Relaxed surfaces of CaAg2Si2 (I4/mmm)

Miller indices refer to the conventional cell with roughly a = 4.3 Å, c = 10.7 Å. A slab's termination, or an adsorbate's site, needn't be the most stable one. Unless it was free, the lattice is the bulk crystal's, which may come from another functional.

A (112) slab (12 Ag, 6 Ca and 12 Si atoms), relaxed in r2SCAN:
30
Lattice="6.0118 0 0 0 6.0712 0 0 0 29.2088" pbc="T T F"
Si 0 3.62 7.408
Ag 1.419 1.667 8.194
Ag 4.593 1.667 8.194
Ca 3.006 4.553 8.161
Si 0 5.548 8.56
Si 3.006 2.106 10.116
Ag 1.489 0.08 10.674
Ag 4.522 0.08 10.674
Ca 0 3.162 10.76
Si 3.006 4.112 11.231
Si 0 0.616 12.724
Ca 3.006 1.614 13.3
Ag 1.504 4.644 13.299
Ag 4.508 4.644 13.299
Si 0 2.594 13.87
Si 3.006 5.202 15.338
Ca 0 0.11 15.909
Ag 1.502 3.152 15.91
Ag 4.51 3.152 15.91
Si 3.006 1.109 16.484
Si 0 3.684 17.978
Ca 3.006 4.634 18.449
Ag 1.517 1.645 18.534
Ag 4.495 1.645 18.534
Si 0 5.69 19.093
Si 3.006 2.248 20.649
Ag 1.587 0.057 21.015
Ag 4.425 0.057 21.015
Ca 0 3.243 21.048
Si 3.006 4.176 21.801

A (101) slab (16 Ag, 8 Ca and 16 Si atoms), relaxed in r2SCAN:
40
Lattice="6.0712 0 0 2.9765 7.9639 0 0 0 30.7917" pbc="T T F"
Ca 6.044 0.025 7.875
Ag 3.118 1.111 8.748
Ag 4.565 5.084 8.745
Si 6.51 6.611 8.842
Si 5.089 2.661 8.966
Si 0.96 1.951 9.931
Si 2.362 5.878 9.886
Ag 2.998 3.431 10.432
Ag 4.476 7.384 10.489
Ca 4.577 0.552 11.525
Ca 6.069 4.54 11.477
Ag 3.007 5.67 12.429
Ag 1.547 1.71 12.457
Si 3.594 3.202 12.978
Si 5.064 7.178 12.992
Si 5.569 2.458 13.841
Si 7.053 6.44 13.839
Ag 1.547 3.958 14.423
Ag 3.035 7.941 14.431
Ca 3.096 1.113 15.399
Ca 4.582 5.094 15.393
Ag 6.13 2.248 16.369
Ag 7.619 6.23 16.36
Si 2.109 3.749 16.951
Si 3.601 7.731 16.953
Si 4.083 3.005 17.813
Si 5.59 6.993 17.8
Ag 6.131 4.497 18.334
Ag 4.671 0.536 18.363
Ca 1.608 1.667 19.314
Ca 3.101 5.655 19.266
Ag 6.178 6.786 20.302
Ag 4.679 2.776 20.36
Si 5.316 0.329 20.906
Si 6.717 4.256 20.861
Si 2.588 3.546 21.826
Si 4.144 7.56 21.949
Ag 3.113 1.123 22.046
Ag 4.56 5.096 22.043
Ca 7.705 6.182 22.917

A (110) slab (20 Ag, 10 Ca and 20 Si atoms), relaxed in r2SCAN:
50
Lattice="6.0118 0 0 0 10.5498 0 0 0 30.0495" pbc="T T F"
Si 3.006 1.103 7.498
Si 3.006 9.447 7.498
Ca 0 0 7.608
Ag 1.556 2.527 9.022
Ag 4.455 2.527 9.022
Ag 1.556 8.023 9.022
Ag 4.455 8.023 9.022
Si 3.006 4.14 10.435
Si 3.006 6.409 10.435
Si 0 1.155 10.485
Si 0 9.395 10.485
Ca 3.006 0 10.614
Ca 0 5.275 10.613
Ag 1.515 2.647 12.012
Ag 4.497 2.647 12.012
Ag 1.515 7.903 12.012
Ag 4.497 7.903 12.012
Ca 0 0 13.521
Si 3.006 1.143 13.544
Si 0 4.135 13.514
Ca 3.006 5.275 13.503
Si 0 6.415 13.514
Si 3.006 9.406 13.544
Ag 1.492 2.637 15.025
Ag 4.52 2.637 15.025
Ag 1.492 7.912 15.025
Ag 4.52 7.912 15.025
Ca 3.006 0 16.547
Si 0 1.14 16.535
Si 3.006 4.132 16.505
Ca 0 5.275 16.528
Si 3.006 6.418 16.505
Si 0 9.41 16.535
Ag 1.515 2.628 18.037
Ag 4.497 2.628 18.037
Ag 1.515 7.922 18.037
Ag 4.497 7.922 18.037
Ca 0 0 19.436
Ca 3.006 5.275 19.436
Si 3.006 1.134 19.614
Si 0 4.12 19.565
Si 0 6.43 19.565
Si 3.006 9.415 19.614
Ag 1.556 2.748 21.028
Ag 4.455 2.748 21.028
Ag 1.556 7.802 21.028
Ag 4.455 7.802 21.028
Ca 0 5.275 22.442
Si 3.006 4.172 22.552
Si 3.006 6.378 22.552

A (213) slab (28 Ag, 14 Ca and 28 Si atoms), relaxed in r2SCAN:
70
Lattice="9.5055 0 0 -1.9011 11.9927 0 0 0 26.7265" pbc="T T F"
Si 2.939 1.403 7.706
Si 2.019 7.419 7.808
Ca -1.668 11.947 7.791
Ag 1.076 3.085 8.12
Ag 0.173 9.099 8.171
Ag 3.761 3.541 8.835
Si 1.949 5.456 8.833
Ag 2.864 9.552 8.88
Si 1.069 11.463 8.88
Ca 5.673 0.917 9.292
Si 8.487 2.306 9.255
Ca 4.75 6.925 9.306
Si 7.573 8.367 9.277
Ag 6.726 4.043 9.735
Ag 5.75 10.047 9.725
Ag -0.025 4.571 10.339
Si 8.545 0.36 10.52
Si 7.614 6.396 10.452
Ag -0.926 10.543 10.482
Ca 1.89 1.763 10.917
Ca 0.949 7.743 10.94
Si 4.752 3.29 11.138
Si 3.823 9.268 11.203
Ag 2.847 5.028 11.271
Ag 1.914 11.009 11.307
Ag 5.746 5.521 12.079
Ag 4.775 11.502 12.131
Si 4.741 1.265 12.216
Si 3.804 7.235 12.262
Ca 7.613 2.694 12.531
Ca 6.671 8.673 12.572
Si 0.934 4.184 12.766
Ag 8.555 5.935 12.889
Si 0.011 10.153 12.858
Ag 7.604 11.916 12.933
Ag 2.852 0.409 13.794
Ag 1.901 6.39 13.838
Si 0.939 2.172 13.868
Si 0.016 8.141 13.96
Ca 3.785 3.652 14.154
Ca 2.843 9.631 14.196
Si 6.653 5.09 14.464
Si 5.715 11.06 14.511
Ag 5.681 0.823 14.595
Ag 4.71 6.804 14.648
Ag 8.542 1.316 15.419
Si 6.633 3.057 15.523
Ag 7.609 7.297 15.456
Si 5.704 9.035 15.589
Ca 0.002 4.582 15.786
Ca -0.94 10.562 15.809
Ag 1.876 1.782 16.245
Si 1.911 11.965 16.206
Si 2.842 5.929 16.275
Ag 0.975 7.754 16.388
Ag 4.706 2.278 17.001
Ag 3.73 8.282 16.992
Si 2.883 3.958 17.449
Ca 5.706 5.4 17.42
Ca 4.784 11.408 17.434
Si 1.969 10.019 17.472
Si -0.118 0.862 17.847
Ag 7.592 2.773 17.847
Si -0.998 6.869 17.893
Ag 6.695 8.784 17.891
Ag 0.778 3.227 18.555
Ag -0.126 9.24 18.606
Ca 2.619 0.378 18.935
Si 8.437 4.906 18.918
Si 7.517 10.922 19.02
